Relaxed structures from a DFT study of one H2 molecule in hydrogenated amorphous silicon nitride (SiN:H) with 20% H (modelled as Si44N62H26)

They can include metastable forms, forms that only their symmetry keeps from distorting, and reference structures, such as a clean host or a free molecule. Many lattices were held, and may come from another functional. Learned potentials proposed many of the starting structures, and made any amorphous part.

A cell of the film with one added H2 (28 H, 62 N and 44 Si atoms), relaxed in r2SCAN+rVV10:
134
Lattice="11.4759 -0.229 0.0506 -0.2291 11.1888 0.0693 0.0506 0.0698 11.2441" pbc="T T T"
N 0.889 3.921 0.117
Si 1.288 8.358 0.114
N 10.436 1.585 0.348
H 2.893 1.731 0.276
Si 6.815 8.438 0.339
N 8.273 9.394 0.341
H 10.81 10.653 0.319
N 1.161 6.709 0.522
N 5.546 9.622 0.547
H 8.761 3.968 0.72
N 2.817 8.936 0.713
N 9.76 4.159 0.826
H 0.2 9.051 0.808
N 2.556 1.877 1.225
H 6.084 6.584 1.453
Si 1.472 3.195 1.554
H 5.006 1.091 1.675
N 6.615 7.418 1.682
Si 10.325 1.219 1.997
Si 8.764 9.695 2.048
N 4.629 0.326 2.243
Si 1.242 6.23 2.157
Si 5.472 10.106 2.258
N 1.955 4.645 2.389
Si 9.872 4.87 2.392
N 10.208 10.663 2.437
Si 2.914 0.733 2.478
N 0.179 2.373 2.516
Si 2.821 8.965 2.452
H 9.026 1.628 2.579
N 8.263 5.544 2.715
N 11.068 6.119 2.718
N 9.053 8.173 2.77
N 1.793 10.398 2.79
H 4.85 6.288 2.919
Si 7.71 7.141 2.926
N 7.177 10.18 2.876
N 2.2 7.418 2.981
H 2.707 4.593 3.072
N 4.479 8.944 3.096
Si 0.121 10.415 3.457
Si 10.308 7.387 3.656
N 2.446 1.801 3.788
Si 5.129 7.44 3.807
N 9.738 3.983 3.962
Si 0.77 2.014 4.052
H 4.707 0.76 4.246
Si 8.528 5.143 4.346
N 6.771 7.329 4.422
N 11.17 8.704 4.358
H 7.29 1.67 4.524
Si 2.531 7.21 4.638
Si 7.409 10.59 4.602
N 0.36 0.434 4.65
N 6.821 0.834 4.869
N 9.487 6.514 4.9
N 9.2 -0.079 4.985
H 9.715 10.427 5.053
N 4.367 0.757 5.21
H 5.419 4.817 5.193
H 7.405 4.768 5.176
N 4.154 7.06 5.158
N 0.455 3.233 5.257
N 1.74 5.85 5.322
Si 3.046 1.716 5.378
N 2.063 8.699 5.353
Si 10.273 3.563 5.531
N 3.274 3.379 5.782
Si 1.764 4.203 5.827
Si 0.455 8.789 5.879
H 2.749 9.056 6.012
N 6.987 9.53 5.957
N 8.902 2.633 6.091
Si 7.087 7.818 6.122
Si 5.714 1.098 6.155
Si 9.195 0.966 6.346
Si 4.814 3.999 6.259
Si 0.573 0.373 6.376
Si 9.903 6.4 6.542
N 2.037 1.166 6.64
N 5.97 2.759 6.627
Si 4.322 6.783 6.837
N -0.042 7.388 6.783
N 10.315 4.722 6.891
Si 1.372 6.442 6.911
Si 7.608 3.277 7.108
H 7.49 4.741 7.138
N 8.434 7.139 7.068
N 0.341 9.965 7.072
N 10.699 0.88 7.164
N 5.779 7.541 7.346
N 5.49 -0.019 7.509
N 7.953 0.602 7.451
N 1.427 4.722 7.534
N 4.313 5.143 7.47
N 2.779 7.295 7.502
Si 6.795 10.367 7.483
H 2.262 1.455 7.587
H 8.204 7.133 8.062
Si 11.189 4.271 8.375
Si 2.983 4.767 8.536
H 4.366 1.953 8.704
N 7.956 2.893 8.758
Si 0.232 9.72 8.799
Si 10.785 1.052 8.866
N 7.171 9.44 8.9
Si 5.046 0.691 9.039
Si 5.96 8.13 8.971
Si 7.915 1.23 9.074
H 3.111 3.421 9.107
N 0.644 0.224 9.217
N 10.884 2.762 9.232
Si 2.806 7.616 9.168
N 10.122 8.952 9.355
H 7.665 3.569 9.455
H 10.077 7.937 9.489
N 9.306 0.343 9.612
N 11.247 5.382 9.598
N 4.319 8.373 9.593
N 1.426 8.649 9.616
N 2.623 5.932 9.742
H 2.787 11.048 9.776
Si 8.721 9.825 9.888
N 6.5 0.907 9.968
H 0.944 0.368 10.181
N 3.738 11.039 10.153
N 6.776 7.355 10.27
Si 1.099 5.569 10.581
H 6.42 6.46 10.598
H 6.545 0.226 10.732
Si 4.119 9.534 10.908
H 9.878 1.077 10.997
Si 10.833 3.235 10.974
H 10.768 10.093 11.199

A cell of the film with one added H2 (28 H, 62 N and 44 Si atoms), relaxed in r2SCAN+rVV10:
134
Lattice="11.0636 -0.2972 -0.3035 -0.2843 11.68 0.162 -0.305 0.1654 11.3436" pbc="T T T"
N 9.341 0.929 0.163
Si 2.922 8.094 0.377
N 4.601 8.725 0.385
N 6.306 4.746 0.591
N 1.025 0.4 0.707
N 1.393 5.239 0.725
N 6.463 0.117 0.809
Si 4.861 1.001 0.915
N 10.388 3.432 0.99
Si 0.96 3.624 0.991
Si 1.73 10.701 1.012
Si 6.761 3.102 1.127
H 9.923 4.325 1.087
H 5.556 5.139 1.165
Si 10.511 8.123 1.225
H 9.158 8.66 1.424
Si 9.585 2.038 1.47
N 3.331 11.517 1.47
H 7.074 9.111 1.67
H 8.983 10.577 1.829
N 2.353 7.455 1.979
N 0.557 9.68 1.996
N 5.497 2.282 2.054
N 1.941 2.714 2.119
N 8.169 2.751 2.128
N 10.639 6.64 2.092
Si 4.939 8.764 2.114
Si 1.15 6.183 2.157
Si 1.194 1.16 2.297
N 6.456 9.419 2.436
H 7.722 5.387 2.511
Si 6.795 11.115 2.473
N 8.459 11.125 2.51
N 10.693 1.226 2.579
H 4.969 7.354 2.588
H 3.763 4.284 3.204
N 3.71 9.499 3.188
Si 3.27 11.199 3.153
N 8.384 5.219 3.274
H 7.836 8.198 3.258
Si 2.413 3.716 3.437
Si 9.507 6.497 3.442
Si 9.824 0.099 3.489
N 1.278 5.051 3.51
N 1.592 11.555 3.486
Si 2.649 8.172 3.576
Si 0.602 10.139 3.639
Si 5.829 1.741 3.7
Si 8.473 3.55 3.707
N 6.749 0.253 3.785
N 4.277 0.754 3.844
N 8.687 7.952 3.774
N 10.293 10.343 4.149
H 3.28 7.153 4.437
N 1.246 8.76 4.445
N 7.211 2.801 4.591
N 10.03 3.461 4.585
N 10.553 6.229 4.77
Si 9.142 9.221 4.815
N 9.222 0.783 4.947
N 2.371 2.751 4.872
Si 0.226 5.008 4.931
Si 3.571 1.53 5.132
Si 7.682 -0.011 5.237
H 6.905 9.416 5.239
H 4.862 3.48 5.288
H 5.866 5.493 5.347
N 5.023 2.472 5.375
N 7.734 9.985 5.421
Si 9.98 2.146 5.746
Si 0.31 7.913 5.667
H 5.3 5.696 5.795
N 10.132 8.597 6.062
Si 6.614 2.354 6.167
N 1.262 4.841 6.313
Si 1.838 3.248 6.446
H -0.088 11.541 6.469
N 3.289 0.627 6.551
N 6.86 0.629 6.653
H 2.558 11.393 6.7
H 9.025 2.449 6.845
N 0.47 2.285 6.872
N 1.378 7.507 6.898
H 1.821 9.988 6.852
H 6.798 3.304 7.266
N 3.267 3.179 7.471
Si 10.159 9.565 7.487
N -0.243 11.426 7.47
Si 1.564 5.975 7.565
H 7.864 9.184 7.639
Si 1.699 8.895 7.828
Si 3.527 1.503 7.987
N 3.271 5.982 8.039
Si 0.551 1.141 8.183
N 8.608 9.525 8.241
H 4.727 9.737 8.242
Si 6.32 0.06 8.33
N 5.161 1.384 8.647
Si 3.694 4.428 8.59
N 3.172 8.717 8.646
H 9.513 1.064 8.748
N 0.313 9.177 8.797
N 5.428 10.099 8.893
N 2.125 1.331 9.023
N 10.467 1.106 9.12
N 0.679 5.752 9.053
H -0.216 6.236 9.086
Si 3.652 7.169 9.23
N 5.275 4.249 9.255
H 3.145 9.427 9.39
N 7.598 0.029 9.532
N 5.293 7.15 9.792
Si 8.223 10.157 9.777
Si 5.335 2.616 9.907
N 2.674 4.211 9.937
H 7.45 5.657 9.89
H 0.142 2.945 10.22
Si 6.02 5.536 10.236
Si 2.38 2.539 10.318
Si 5.535 8.881 10.322
Si 0.037 9.415 10.431
Si 1.701 5.541 10.464
N 9.835 10.354 10.456
N 2.637 6.967 10.612
Si 10.406 0.358 10.704
H 10.571 6.836 10.745
N 7.183 9.134 10.753
N 3.976 2.127 10.934
N 6.725 2.505 10.886
N 10.369 7.812 10.925
Si 7.393 0.901 11.027
N 0.839 2.87 10.967
H 7.681 8.314 11.103
N 1.647 9.675 11.14

A cell of the film with one added H2 (28 H, 62 N and 44 Si atoms), relaxed in r2SCAN+rVV10:
134
Lattice="11.0636 -0.2972 -0.3035 -0.2843 11.68 0.162 -0.305 0.1654 11.3436" pbc="T T T"
N 9.339 0.928 0.162
Si 2.919 8.092 0.377
N 4.598 8.725 0.382
N 6.304 4.745 0.59
N 1.023 0.4 0.705
N 1.39 5.238 0.723
N 6.462 0.116 0.809
Si 4.86 1.002 0.913
N 10.384 3.431 0.983
Si 0.957 3.623 0.988
Si 1.728 10.701 1.01
Si 6.76 3.102 1.127
H 9.922 4.325 1.093
H 5.554 5.139 1.165
Si 10.509 8.123 1.224
H 9.155 8.658 1.423
Si 9.582 2.039 1.468
N 3.329 11.52 1.466
H 7.075 9.107 1.675
H 8.982 10.575 1.829
N 2.35 7.453 1.976
N 0.555 9.681 1.994
N 5.495 2.281 2.054
N 1.938 2.714 2.116
N 8.168 2.751 2.128
N 10.637 6.641 2.091
Si 4.936 8.763 2.11
Si 1.147 6.182 2.155
Si 1.192 1.16 2.294
N 6.453 9.418 2.438
H 7.725 5.388 2.507
Si 6.794 11.113 2.473
N 8.458 11.123 2.51
N 10.691 1.227 2.577
H 4.965 7.354 2.585
Si 3.267 11.2 3.147
H 3.759 4.285 3.206
N 3.703 9.499 3.176
N 8.388 5.219 3.268
H 7.834 8.198 3.263
Si 2.409 3.714 3.435
Si 9.508 6.498 3.442
Si 9.823 0.1 3.488
N 1.274 5.05 3.508
N 1.591 11.556 3.483
Si 2.646 8.171 3.571
Si 0.602 10.14 3.637
Si 5.829 1.739 3.698
Si 8.471 3.551 3.707
N 6.747 0.251 3.785
N 4.277 0.749 3.845
N 8.688 7.954 3.775
N 10.294 10.345 4.149
H 3.279 7.152 4.429
N 1.246 8.761 4.443
N 7.208 2.8 4.589
N 10.029 3.462 4.586
N 10.555 6.23 4.769
Si 9.145 9.223 4.815
N 9.221 0.785 4.944
N 2.368 2.749 4.87
Si 0.225 5.008 4.931
Si 3.567 1.527 5.131
Si 7.683 -0.011 5.237
H 4.848 3.476 5.282
H 6.915 9.41 5.274
N 5.019 2.471 5.373
N 7.742 9.988 5.425
Si 9.978 2.147 5.745
Si 0.312 7.914 5.667
H 4.681 9.406 5.688
N 10.135 8.598 6.061
Si 6.613 2.356 6.165
H 4.793 8.88 6.209
N 1.263 4.841 6.311
Si 1.836 3.248 6.445
H -0.087 11.54 6.468
N 3.289 0.626 6.551
N 6.857 0.631 6.652
H 2.568 11.387 6.7
H 9.023 2.449 6.845
N 0.468 2.286 6.873
N 1.382 7.509 6.896
H 1.825 9.989 6.853
H 6.794 3.309 7.262
N 3.266 3.179 7.469
Si 10.157 9.566 7.486
N -0.245 11.426 7.469
Si 1.566 5.976 7.564
H 7.862 9.184 7.64
Si 1.7 8.896 7.829
Si 3.526 1.504 7.986
N 3.271 5.983 8.038
Si 0.55 1.141 8.182
N 8.607 9.523 8.241
Si 6.318 0.062 8.33
H 4.704 9.754 8.26
N 5.16 1.387 8.645
Si 3.694 4.428 8.588
H 9.511 1.063 8.747
N 3.166 8.718 8.657
N 0.311 9.178 8.796
N 5.419 10.105 8.9
N 2.125 1.33 9.022
N 10.465 1.105 9.119
N 0.679 5.755 9.051
H -0.215 6.24 9.084
Si 3.65 7.168 9.233
N 5.275 4.25 9.254
H 3.127 9.42 9.409
N 7.598 0.03 9.53
N 5.293 7.151 9.791
Si 8.221 10.157 9.777
Si 5.334 2.618 9.906
N 2.672 4.21 9.934
H 7.449 5.657 9.89
H 0.14 2.942 10.218
Si 6.019 5.537 10.236
Si 2.379 2.539 10.316
Si 5.533 8.884 10.322
Si 0.034 9.414 10.43
Si 1.699 5.54 10.463
N 9.833 10.353 10.455
N 2.638 6.963 10.615
Si 10.404 0.358 10.702
H 10.567 6.835 10.743
N 7.181 9.135 10.752
N 3.975 2.128 10.933
N 6.724 2.505 10.885
N 10.366 7.811 10.923
Si 7.392 0.901 11.026
N 0.838 2.87 10.964
H 7.678 8.313 11.1
N 1.646 9.674 11.139

A cell of the film with one added H2 (28 H, 62 N and 44 Si atoms), relaxed in r2SCAN+rVV10:
134
Lattice="11.0636 -0.2972 -0.3035 -0.2843 11.68 0.162 -0.305 0.1654 11.3436" pbc="T T T"
N 9.344 0.933 0.16
Si 2.924 8.098 0.373
N 4.604 8.728 0.381
N 6.309 4.749 0.585
N 1.029 0.405 0.704
N 1.395 5.244 0.721
N 6.466 0.12 0.805
Si 4.865 1.005 0.911
N 10.391 3.437 0.988
Si 0.963 3.629 0.988
Si 1.734 10.705 1.009
Si 6.764 3.106 1.122
H 9.925 4.33 1.084
H 5.56 5.144 1.16
Si 10.514 8.128 1.222
H 9.161 8.664 1.423
Si 9.587 2.043 1.466
N 3.335 11.521 1.468
H 7.075 9.115 1.66
H 8.987 10.578 1.827
N 5.5 2.286 2.049
N 2.356 7.459 1.975
N 0.56 9.686 1.993
N 1.944 2.719 2.115
N 8.172 2.756 2.124
N 10.64 6.645 2.09
Si 4.942 8.767 2.11
Si 1.152 6.188 2.154
Si 1.198 1.165 2.294
N 6.461 9.421 2.43
H 7.718 5.394 2.513
Si 6.799 11.116 2.469
N 8.463 11.127 2.506
N 10.697 1.231 2.575
H 4.97 7.358 2.583
H 3.764 4.291 3.205
N 3.714 9.503 3.185
Si 3.274 11.204 3.15
N 8.385 5.224 3.272
H 7.836 8.205 3.26
Si 2.414 3.72 3.434
Si 9.509 6.502 3.439
Si 9.827 0.103 3.484
N 1.279 5.055 3.506
N 1.596 11.56 3.484
Si 2.652 8.175 3.572
Si 0.607 10.144 3.637
Si 5.834 1.744 3.694
Si 8.473 3.555 3.703
N 6.752 0.256 3.779
N 4.281 0.759 3.841
N 8.687 7.957 3.776
N 10.296 10.347 4.146
H 3.284 7.157 4.434
N 1.249 8.763 4.441
N 7.211 2.802 4.586
N 10.031 3.466 4.582
N 10.555 6.233 4.767
Si 9.146 9.227 4.814
N 9.224 0.788 4.94
N 2.371 2.754 4.869
Si 0.227 5.011 4.928
Si 3.572 1.535 5.129
Si 7.685 -0.006 5.232
H 4.855 3.486 5.279
H 6.921 9.403 5.312
N 5.022 2.48 5.375
N 7.745 9.994 5.425
Si 9.981 2.149 5.741
Si 0.313 7.916 5.664
H 6.889 6.942 6.09
N 10.136 8.599 6.06
Si 6.615 2.36 6.163
N 1.263 4.843 6.31
Si 1.838 3.251 6.444
N 3.291 0.631 6.547
H -0.096 11.544 6.468
N 6.859 0.635 6.648
H 6.319 7.031 6.567
H 2.56 11.396 6.694
H 9.026 2.451 6.841
H 1.822 9.993 6.848
N 0.471 2.287 6.869
N 1.382 7.51 6.894
H 6.803 3.314 7.259
N 3.267 3.181 7.469
Si 10.159 9.565 7.485
N -0.248 11.428 7.47
Si 1.567 5.978 7.561
H 7.87 9.142 7.66
Si 1.702 8.899 7.824
Si 3.528 1.506 7.983
N 3.274 5.985 8.035
Si 0.551 1.144 8.18
N 8.612 9.515 8.245
H 4.729 9.741 8.239
Si 6.323 0.064 8.326
N 5.163 1.387 8.643
Si 3.697 4.431 8.586
N 3.176 8.721 8.64
H 9.514 1.069 8.747
N 0.317 9.181 8.794
N 5.432 10.101 8.887
N 2.126 1.333 9.02
N 0.682 5.756 9.049
N 10.468 1.113 9.118
H -0.214 6.238 9.082
N 5.278 4.252 9.25
Si 3.654 7.172 9.226
H 3.15 9.431 9.385
N 7.601 0.031 9.528
N 5.296 7.153 9.787
Si 8.226 10.158 9.777
Si 5.338 2.619 9.902
N 2.677 4.214 9.935
H 7.452 5.662 9.883
H 0.144 2.95 10.217
Si 6.023 5.539 10.231
Si 2.382 2.543 10.314
Si 5.538 8.884 10.319
Si 0.04 9.42 10.427
Si 1.704 5.546 10.461
N 9.838 10.36 10.452
N 2.64 6.972 10.608
Si 10.41 0.364 10.701
H 10.574 6.842 10.742
N 7.185 9.137 10.752
N 3.978 2.13 10.93
N 6.728 2.508 10.881
N 10.371 7.817 10.922
Si 7.396 0.904 11.023
N 0.842 2.875 10.964
H 7.682 8.315 11.101
N 1.651 9.679 11.137

A cell of the film with one added H2 (28 H, 62 N and 44 Si atoms), relaxed in r2SCAN+rVV10:
134
Lattice="11.0636 -0.2972 -0.3035 -0.2843 11.68 0.162 -0.305 0.1654 11.3436" pbc="T T T"
N 9.345 0.934 0.169
Si 2.925 8.103 0.381
N 4.604 8.735 0.388
N 6.305 4.752 0.596
N 1.027 0.411 0.712
N 1.399 5.248 0.732
N 6.469 0.124 0.813
Si 4.868 1.009 0.918
N 10.39 3.438 0.984
Si 0.965 3.633 0.994
Si 1.734 10.712 1.016
Si 6.767 3.11 1.131
H 9.929 4.332 1.097
H 5.551 5.14 1.169
Si 10.516 8.131 1.228
H 9.162 8.667 1.427
Si 9.589 2.047 1.474
N 3.335 11.529 1.475
H 7.079 9.118 1.672
H 8.989 10.581 1.837
N 2.359 7.464 1.985
N 0.56 9.691 1.999
N 5.503 2.289 2.058
N 1.944 2.724 2.124
N 8.175 2.761 2.133
N 10.642 6.649 2.097
Si 4.944 8.773 2.117
Si 1.155 6.193 2.162
Si 1.198 1.17 2.302
N 6.462 9.426 2.439
H 7.722 5.398 2.522
Si 6.802 11.121 2.477
N 8.464 11.132 2.516
N 10.697 1.237 2.585
H 4.972 7.364 2.591
H 3.764 4.296 3.214
N 3.716 9.509 3.192
Si 3.275 11.21 3.158
N 8.389 5.228 3.279
H 7.839 8.208 3.265
Si 2.414 3.725 3.443
Si 9.512 6.507 3.445
Si 9.829 0.108 3.494
N 1.279 5.06 3.515
N 1.597 11.565 3.49
Si 2.656 8.182 3.581
Si 0.607 10.148 3.643
Si 5.835 1.748 3.703
Si 8.475 3.559 3.713
N 6.753 0.26 3.788
N 8.691 7.962 3.78
N 4.281 0.764 3.851
N 10.299 10.352 4.155
H 3.287 7.163 4.442
N 1.252 8.77 4.449
N 7.214 2.806 4.595
N 10.033 3.471 4.593
N 10.558 6.24 4.773
Si 9.147 9.23 4.82
N 2.373 2.76 4.879
Si 0.229 5.017 4.937
N 9.227 0.791 4.952
Si 3.573 1.541 5.138
Si 7.687 -0.003 5.24
H 6.912 9.422 5.248
H 4.859 3.49 5.288
N 5.025 2.484 5.383
N 7.74 9.993 5.426
Si 0.317 7.924 5.671
Si 9.982 2.155 5.753
N 10.138 8.606 6.066
Si 6.618 2.363 6.172
N 1.263 4.851 6.318
Si 1.84 3.259 6.454
H -0.087 11.554 6.477
N 3.294 0.638 6.557
N 6.862 0.638 6.656
H 2.563 11.403 6.706
N 0.472 2.295 6.881
H 9.027 2.457 6.852
H 8.769 5.885 6.852
N 1.384 7.516 6.902
H 1.827 9.997 6.856
H 6.804 3.313 7.271
H 8.395 5.594 7.432
N 3.27 3.191 7.479
Si 10.163 9.574 7.492
N -0.241 11.436 7.478
Si 1.567 5.984 7.571
H 7.87 9.179 7.648
Si 1.705 8.904 7.832
Si 3.532 1.515 7.992
N 3.272 5.991 8.047
Si 0.557 1.151 8.191
N 8.613 9.532 8.244
H 4.73 9.746 8.247
Si 6.325 0.069 8.334
N 5.168 1.396 8.649
Si 3.704 4.44 8.597
N 3.176 8.727 8.652
H 9.519 1.086 8.76
N 0.319 9.189 8.801
N 5.431 10.108 8.897
N 2.132 1.342 9.03
N 10.474 1.117 9.131
N 0.69 5.751 9.058
H -0.249 6.142 9.082
Si 3.654 7.179 9.236
N 5.29 4.259 9.254
H 3.148 9.437 9.397
N 7.603 0.038 9.535
N 5.296 7.158 9.798
Si 8.226 10.164 9.78
Si 5.345 2.627 9.909
H 7.456 5.672 9.91
N 2.699 4.224 9.956
H 0.141 2.914 10.232
Si 6.023 5.546 10.244
Si 2.393 2.553 10.324
Si 5.539 8.89 10.326
Si 0.042 9.422 10.434
Si 1.709 5.546 10.472
N 9.838 10.36 10.459
N 2.639 6.977 10.617
Si 10.407 0.36 10.711
H 10.579 6.845 10.742
N 7.187 9.141 10.756
N 3.988 2.133 10.937
N 6.734 2.514 10.89
N 10.375 7.819 10.928
Si 7.398 0.909 11.031
N 0.854 2.889 10.968
H 7.684 8.321 11.106
N 1.652 9.685 11.145

A cell of the film with one added H2 (28 H, 62 N and 44 Si atoms), relaxed in r2SCAN+rVV10:
134
Lattice="11.0636 -0.2972 -0.3035 -0.2843 11.68 0.162 -0.305 0.1654 11.3436" pbc="T T T"
N 9.356 0.944 0.118
Si 2.936 8.109 0.331
N 4.616 8.739 0.339
N 6.32 4.761 0.544
N 1.039 0.415 0.662
N 1.407 5.254 0.679
N 6.477 0.132 0.764
Si 4.875 1.017 0.87
N 10.4 3.448 0.939
Si 0.973 3.639 0.944
Si 1.744 10.716 0.967
Si 6.776 3.118 1.082
H 9.939 4.341 1.055
H 5.573 5.157 1.121
Si 10.525 8.138 1.181
Si 9.599 2.054 1.424
H 9.172 8.675 1.378
N 3.345 11.533 1.425
H 7.088 9.125 1.626
H 8.998 10.592 1.784
N 2.367 7.47 1.933
N 5.511 2.297 2.009
N 10.652 6.655 2.047
N 0.572 9.695 1.951
N 1.954 2.73 2.072
N 8.184 2.767 2.083
Si 1.164 6.198 2.111
Si 4.953 8.777 2.069
Si 1.208 1.175 2.252
N 6.47 9.434 2.392
Si 6.81 11.13 2.428
N 10.707 1.242 2.534
H 7.729 5.405 2.476
H 4.982 7.368 2.54
N 8.473 11.14 2.465
N 3.723 9.514 3.142
Si 3.284 11.214 3.108
H 3.776 4.302 3.159
N 8.398 5.235 3.232
H 7.852 8.215 3.214
Si 9.838 0.114 3.444
Si 2.427 3.731 3.391
Si 9.522 6.512 3.397
N 1.606 11.57 3.442
N 1.291 5.066 3.464
Si 2.662 8.187 3.53
Si 0.617 10.154 3.594
N 6.763 0.268 3.739
Si 5.843 1.756 3.655
Si 8.487 3.565 3.663
N 8.703 7.969 3.728
N 4.291 0.768 3.799
N 10.307 10.358 4.105
H 3.292 7.167 4.389
N 1.259 8.774 4.399
N 7.226 2.815 4.547
N 10.045 3.476 4.54
N 10.568 6.244 4.725
N 2.385 2.765 4.826
Si 9.156 9.236 4.77
N 9.237 0.798 4.902
Si 0.24 5.023 4.886
Si 3.585 1.545 5.087
Si 7.697 0.005 5.192
H 4.873 3.494 5.238
H 6.92 9.431 5.192
N 5.036 2.487 5.328
H 5.927 5.588 5.406
N 7.748 10 5.376
Si 0.324 7.928 5.622
Si 9.994 2.161 5.701
H 5.304 5.771 5.781
N 10.146 8.612 6.017
Si 6.628 2.371 6.122
N 1.276 4.855 6.268
Si 1.852 3.263 6.401
H -0.071 11.554 6.424
N 3.304 0.642 6.505
N 6.874 0.646 6.608
H 2.575 11.407 6.654
N 0.485 2.299 6.827
H 9.041 2.466 6.802
H 1.835 10.003 6.806
N 1.393 7.522 6.852
H 6.812 3.323 7.22
N 3.282 3.193 7.425
Si 10.173 9.58 7.442
N -0.228 11.44 7.425
Si 1.578 5.989 7.519
H 7.878 9.2 7.594
Si 1.714 8.91 7.783
Si 3.541 1.519 7.941
N 3.285 5.997 7.993
Si 0.566 1.156 8.138
N 8.623 9.539 8.196
H 4.744 9.751 8.197
Si 6.334 0.076 8.285
Si 3.709 4.442 8.543
N 5.175 1.4 8.602
N 3.187 8.732 8.6
H 9.527 1.076 8.701
N 0.327 9.19 8.752
N 5.442 10.114 8.848
N 2.14 1.345 8.978
N 0.692 5.767 9.007
H -0.2 6.256 9.04
N 10.481 1.12 9.073
N 5.29 4.264 9.209
Si 3.666 7.184 9.184
H 3.162 9.444 9.343
N 7.612 0.044 9.487
N 5.308 7.165 9.746
Si 8.237 10.172 9.732
H 7.463 5.672 9.843
Si 5.349 2.632 9.862
N 2.687 4.225 9.89
H 0.158 2.969 10.172
Si 6.033 5.551 10.19
Si 2.394 2.554 10.272
Si 5.55 8.896 10.277
Si 1.715 5.557 10.418
Si 0.051 9.43 10.386
N 9.849 10.369 10.41
N 2.651 6.982 10.566
Si 10.421 0.375 10.658
H 10.584 6.851 10.7
N 7.197 9.149 10.708
N 6.739 2.521 10.841
N 3.99 2.143 10.889
N 0.852 2.885 10.92
N 10.384 7.827 10.88
Si 7.408 0.917 10.982
H 7.695 8.33 11.06
N 1.662 9.69 11.095

A cell of the film with one added H2 (28 H, 62 N and 44 Si atoms), relaxed in r2SCAN+rVV10:
134
Lattice="11.0636 -0.2972 -0.3035 -0.2843 11.68 0.162 -0.305 0.1654 11.3436" pbc="T T T"
N 9.331 0.932 0.178
Si 2.911 8.089 0.397
N 4.591 8.721 0.403
N 6.223 4.709 0.605
N 1.017 0.396 0.727
N 1.377 5.237 0.744
N 6.452 0.113 0.823
Si 4.849 0.993 0.933
N 10.376 3.433 1.02
Si 0.946 3.622 1.012
Si 1.723 10.696 1.029
Si 6.739 3.09 1.149
H 9.905 4.325 1.099
H 5.424 5.047 1.149
H 7.348 6.591 1.149
H 7.773 7.18 1.333
Si 10.507 8.126 1.253
Si 9.57 2.037 1.49
H 9.17 8.697 1.457
N 3.32 11.511 1.492
H 7.059 9.115 1.681
H 8.972 10.585 1.839
N 2.341 7.449 1.999
N 0.562 9.677 2.018
N 5.481 2.268 2.077
N 1.929 2.711 2.136
N 8.153 2.754 2.147
N 10.621 6.638 2.118
Si 4.93 8.76 2.132
Si 1.134 6.18 2.178
Si 1.183 1.156 2.317
N 6.446 9.419 2.453
Si 6.784 11.113 2.489
N 8.447 11.129 2.523
N 10.682 1.223 2.597
H 4.958 7.351 2.609
H 7.592 5.422 2.715
H 3.75 4.282 3.225
N 3.7 9.493 3.207
Si 3.259 11.193 3.176
H 7.817 8.197 3.287
N 8.357 5.213 3.356
Si 9.812 0.095 3.505
Si 2.399 3.712 3.456
N 1.265 5.047 3.53
Si 9.488 6.49 3.471
N 1.582 11.556 3.513
Si 2.639 8.167 3.595
Si 5.816 1.73 3.721
Si 8.459 3.538 3.736
Si 0.596 10.138 3.661
N 6.736 0.245 3.802
N 8.67 7.948 3.798
N 4.266 0.745 3.87
N 10.28 10.336 4.162
H 3.27 7.146 4.455
N 1.238 8.757 4.467
N 7.194 2.784 4.611
N 10.024 3.451 4.602
N 10.546 6.226 4.79
Si 9.131 9.216 4.834
N 2.357 2.746 4.89
N 9.211 0.776 4.965
Si 0.214 5.003 4.952
Si 3.554 1.524 5.154
Si 7.67 -0.016 5.254
H 4.835 3.475 5.309
H 6.894 9.412 5.251
N 5.004 2.47 5.4
N 7.722 9.98 5.438
Si 0.302 7.91 5.686
Si 9.97 2.139 5.764
N 10.124 8.595 6.079
Si 6.597 2.348 6.188
N 1.249 4.836 6.334
Si 1.824 3.244 6.465
H -0.088 11.538 6.486
N 3.273 0.622 6.573
N 6.843 0.625 6.669
H 2.542 11.388 6.722
N 0.458 2.28 6.891
H 9.015 2.444 6.863
N 1.367 7.503 6.918
H 1.81 9.983 6.873
H 6.788 3.302 7.283
N 3.25 3.174 7.49
Si 10.151 9.564 7.502
N -0.245 11.421 7.487
Si 1.55 5.971 7.585
H 7.855 9.195 7.648
Si 1.687 8.891 7.85
Si 3.511 1.5 8.007
N 3.255 5.977 8.059
Si 0.54 1.138 8.202
N 8.6 9.534 8.25
Si 6.304 0.06 8.346
H 4.698 9.748 8.263
Si 3.676 4.422 8.607
N 5.146 1.384 8.664
N 3.157 8.713 8.67
H 9.5 1.064 8.764
N 0.298 9.171 8.818
N 5.406 10.103 8.909
N 2.112 1.326 9.045
N 10.455 1.107 9.134
N 0.664 5.751 9.073
H -0.227 6.243 9.107
Si 3.638 7.165 9.249
N 5.258 4.243 9.265
H 3.124 9.419 9.419
N 7.586 0.037 9.542
N 5.28 7.145 9.809
Si 8.215 10.169 9.784
Si 5.32 2.613 9.926
N 2.656 4.206 9.957
H 7.426 5.64 9.963
H 0.134 2.967 10.234
Si 2.364 2.534 10.34
Si 5.984 5.524 10.259
Si 5.525 8.883 10.334
Si 1.687 5.539 10.484
Si 0.022 9.415 10.451
N 9.826 10.36 10.469
N 2.627 6.961 10.633
Si 10.4 0.364 10.72
N 7.175 9.147 10.749
H 10.549 6.839 10.769
N 6.711 2.502 10.904
Si 7.383 0.901 11.041
N 3.961 2.121 10.955
N 0.82 2.865 10.988
N 10.351 7.816 10.95
H 7.674 8.319 11.072
N 1.636 9.67 11.157
